Relaxed point defects in InGa3Sb4 (P-43m)

Each is one defect in a periodic cell, named by the atoms that it adds and removes. Nearby atoms may have rearranged, and its site needn't be the most stable one. Unless it was free, the lattice is the bulk crystal's, which may come from another functional.

Sb in place of one Ga atom (Ga35In12Sb49, charge +2), relaxed in r2SCAN+rVV10:
96
Lattice="6.2118 12.4236 6.2118 6.2118 6.2118 -12.4236 -6.2118 12.4236 -6.2118" pbc="T T T"
Ga 3.158 18.583 -15.465
Sb 1.602 17.01 -14.025
In -0.012 12.43 -12.419
Ga 3.117 15.524 -12.41
In 0.063 18.598 -12.374
Ga 3.163 21.68 -12.369
Sb 4.485 10.941 -10.949
Sb 1.59 14.044 -10.828
Sb 7.819 14.054 -10.81
Sb -1.62 17.034 -10.822
Sb 4.607 17.041 -10.824
Sb 1.61 20.245 -10.787
Sb 4.625 23.265 -10.811
Sb 6.21 9.325 -9.323
Ga 3.058 12.464 -9.265
Ga 0.002 15.539 -9.313
Ga 6.215 15.55 -9.315
Ga 3.118 18.621 -9.3
Ga 0.008 21.742 -9.291
Ga 6.217 21.723 -9.317
Ga 3.105 24.838 -9.306
Ga 6.214 27.93 -9.313
Sb 1.578 10.823 -7.817
Sb -1.602 14.027 -7.829
Sb 4.604 14.057 -7.827
Sb 1.601 17.035 -7.814
Sb 7.818 17.042 -7.812
Sb 4.601 20.253 -7.819
Sb 1.605 23.252 -7.805
Sb 7.798 23.266 -7.824
Sb 4.598 26.458 -7.817
Sb 4.5 7.712 -7.712
Sb 7.932 10.928 -7.699
Ga -3.059 15.583 -6.251
In 12.363 18.598 -6.258
Ga 9.264 21.68 -6.26
Ga 3.063 9.372 -6.164
In 0.005 12.444 -6.2
In 6.156 12.473 -6.169
Ga 3.103 15.536 -6.204
Ga 9.311 15.524 -6.215
In 6.198 18.632 -6.221
In 0.014 18.652 -6.217
Ga 3.105 21.738 -6.206
Ga 3.102 27.943 -6.209
Sb -4.498 13.918 -4.71
Sb 1.595 7.81 -4.603
Sb -1.596 10.822 -4.625
Sb 4.614 10.819 -4.586
Sb 1.617 14.033 -4.604
Sb 7.828 14.037 -4.596
Sb -1.576 17.036 -4.61
Sb 4.608 17.035 -4.61
Sb 10.824 17.01 -4.606
Sb 1.612 20.244 -4.602
Sb 7.791 20.242 -4.606
Sb 4.601 23.253 -4.613
Ga 9.271 18.582 -3.159
Ga -3.049 18.676 -3.152
Ga 3.115 6.214 -3.1
Ga 0.006 9.321 -3.099
Ga 3.108 12.424 -3.094
Ga 0.027 15.533 -3.1
Ga 6.205 15.527 -3.106
Ga 3.11 18.627 -3.106
Ga 0.009 21.745 -3.113
Ga 6.191 21.742 -3.107
Ga 3.104 24.842 -3.109
Sb 1.596 4.609 -1.625
Sb -1.62 7.83 -1.619
Sb 4.602 7.822 -1.602
Sb 1.606 10.823 -1.606
Sb -1.577 14.033 -1.607
Sb 4.606 14.036 -1.606
Sb 1.614 17.039 -1.599
Sb 7.802 17.03 -1.59
Sb 4.599 20.246 -1.61
Sb -1.589 20.258 -1.596
Sb 1.616 23.244 -1.604
In 0.056 6.266 -0.043
Ga 3.112 9.324 -0.001
In 0.016 12.416 0.01
In 6.206 12.428 0.001
Ga 3.109 15.524 0.002
In 0.016 18.64 0
In 6.2 18.643 -0.001
Ga 3.106 21.732 0.004
Sb 4.611 10.821 1.6
Sb 1.612 14.032 1.604
Sb 7.815 14.028 1.602
Sb 4.605 17.038 1.595
Sb 1.612 20.245 1.609
Ga 3.103 12.406 3.096
Ga 6.212 15.529 3.085
Ga 3.11 18.625 3.102
Sb 4.602 14.037 4.575

Ga in place of one Sb atom (Ga37In12Sb47, charge -2), relaxed in r2SCAN+rVV10:
96
Lattice="6.2118 12.4236 6.2118 6.2118 6.2118 -12.4236 -6.2118 12.4236 -6.2118" pbc="T T T"
Ga 1.624 20.273 -17.007
Ga 2.963 18.747 -15.664
Ga -0.005 15.557 -15.525
Ga 3.113 24.815 -15.518
Sb 1.627 17.061 -14.051
Sb 4.567 20.219 -14.06
Sb 4.608 14.032 -14.022
In -0.011 18.634 -12.454
Ga 3.105 21.748 -12.451
Ga 3.149 9.317 -12.418
In 0.009 12.43 -12.42
In 6.207 12.4 -12.423
Ga -3.107 15.522 -12.409
Ga 3.089 15.537 -12.435
In 6.196 18.672 -12.433
In 6.212 24.861 -12.419
Sb 4.641 10.798 -10.782
Sb 1.615 14.036 -10.812
Sb 7.816 14.019 -10.814
Sb -1.597 17.04 -10.821
Sb 4.609 17.036 -10.831
Sb 1.602 20.245 -10.838
Sb 7.823 20.236 -10.809
Sb 4.603 23.245 -10.828
Sb 7.816 26.468 -10.817
Ga 6.34 9.182 -9.435
Ga 3.142 6.198 -9.308
Ga 0.011 9.31 -9.317
Ga -3.096 12.41 -9.284
Ga 3.112 12.399 -9.33
Ga -0.011 15.509 -9.312
Ga 6.212 15.527 -9.316
Ga 3.101 18.63 -9.325
Ga 9.34 18.645 -9.293
Ga 6.219 21.747 -9.318
Ga 3.11 24.841 -9.311
Sb 4.624 7.856 -7.841
Sb 1.598 10.827 -7.803
Sb 7.78 10.813 -7.833
Sb 4.595 14.03 -7.818
Sb -1.633 14.067 -7.796
Sb 1.593 17.038 -7.82
Sb 7.818 17.034 -7.813
Sb 4.606 20.245 -7.825
Sb 1.596 23.248 -7.811
Sb 7.826 23.24 -7.805
Sb 4.608 26.459 -7.819
In 0.003 6.219 -6.201
Ga -3.105 9.342 -6.214
Ga 3.108 9.297 -6.217
In -0.037 12.421 -6.216
In 6.225 12.427 -6.213
Ga 3.095 15.524 -6.207
Ga 9.333 15.536 -6.192
In -0.008 18.636 -6.194
In 6.222 18.647 -6.207
Ga 3.113 21.742 -6.207
In -6.052 12.569 -6.054
Ga -3.231 15.393 -6.082
Sb 10.85 17.066 -4.65
Sb 1.606 7.827 -4.593
Sb -1.636 10.849 -4.581
Sb 4.601 10.827 -4.615
Sb 1.58 14.034 -4.605
Sb 7.814 14.037 -4.597
Sb -1.628 17.022 -4.64
Sb 4.61 17.036 -4.614
Sb 1.61 20.247 -4.608
Sb 7.838 20.242 -4.604
Sb 4.613 23.25 -4.606
Ga 0.001 3.106 -3.061
Ga -3.105 6.211 -3.104
Ga 3.088 6.189 -3.095
Ga -0.018 9.327 -3.117
Ga 6.211 9.313 -3.111
Ga 3.093 12.418 -3.106
Ga -0.037 15.535 -3.098
Ga 6.215 15.533 -3.094
Ga 3.107 18.628 -3.099
Ga 0.017 21.748 -3.089
Sb 1.637 4.588 -1.568
Sb 4.602 7.818 -1.612
Sb 1.587 10.825 -1.597
Sb 4.596 14.034 -1.604
Sb 1.591 17.033 -1.606
Sb 7.82 17.04 -1.597
Sb -1.614 20.248 -1.613
Sb 4.603 20.247 -1.604
Sb 1.563 23.277 -1.575
Ga 3.102 9.314 0.005
In 6.213 12.436 0.014
Ga 3.101 15.535 0.01
Sb 4.607 10.821 1.608
Sb 7.817 14.031 1.628
Sb 4.616 17.028 1.612
Sb 4.645 13.988 4.647
